Relaxed crystal structures

Cd2Pd3O8 (C2/m), relaxed in r2SCAN+U:
{"group": "C2/m", "cell": {"a": 10.786, "b": 6.095, "c": 5.171, "beta": 108.36}, "sites": [["Cd", "4i", 0.2835, 0, 0.8528], ["Pd", "2a", 0, 0, 0], ["Pd", "4h", 0, 0.2531, 0.5], ["O", "4i", 0.1009, 0, 0.4037], ["O", "4i", 0.3936, 0, 0.5589], ["O", "8j", 0.1105, 0.2223, 0.8889]]}

Zn2Pt3O8 (C2/m), relaxed in r2SCAN+U:
{"group": "C2/m", "cell": {"a": 9.558, "b": 6.022, "c": 5.319, "beta": 100.85}, "sites": [["Zn", "4i", 0.3056, 0, 0.9225], ["Pt", "2a", 0, 0, 0], ["Pt", "4h", 0, 0.2508, 0.5], ["O", "4i", 0.1049, 0, 0.3642], ["O", "4i", 0.3935, 0, 0.6226], ["O", "8j", 0.1224, 0.2273, 0.8569]]}

Cd2Pt3O8 (C2/m), relaxed in r2SCAN+U:
{"group": "C2/m", "cell": {"a": 10.717, "b": 6.195, "c": 5.274, "beta": 107.77}, "sites": [["Cd", "4i", 0.2879, 0, 0.8624], ["Pt", "2a", 0, 0, 0], ["Pt", "4h", 0, 0.2522, 0.5], ["O", "4i", 0.0984, 0, 0.3978], ["O", "4i", 0.3965, 0, 0.5701], ["O", "8j", 0.111, 0.2205, 0.8837]]}

Zn2Pd3O8 (C2/m), relaxed in r2SCAN+U:
{"group": "C2/m", "cell": {"a": 9.688, "b": 5.918, "c": 5.197, "beta": 101.1}, "sites": [["Zn", "4i", 0.3002, 0, 0.9148], ["Pd", "2a", 0, 0, 0], ["Pd", "4h", 0, 0.2513, 0.5], ["O", "4i", 0.1063, 0, 0.3675], ["O", "4i", 0.3905, 0, 0.6129], ["O", "8j", 0.1224, 0.2279, 0.8611]]}

Ca2Pd3O8 (C2/m), relaxed in r2SCAN+U:
{"group": "C2/m", "cell": {"a": 11.07, "b": 6.129, "c": 5.19, "beta": 109.91}, "sites": [["Ca", "4i", 0.279, 0, 0.8422], ["Pd", "2a", 0, 0, 0], ["Pd", "4h", 0, 0.2539, 0.5], ["O", "4i", 0.099, 0, 0.4069], ["O", "4i", 0.3964, 0, 0.555], ["O", "8j", 0.1078, 0.2234, 0.8958]]}
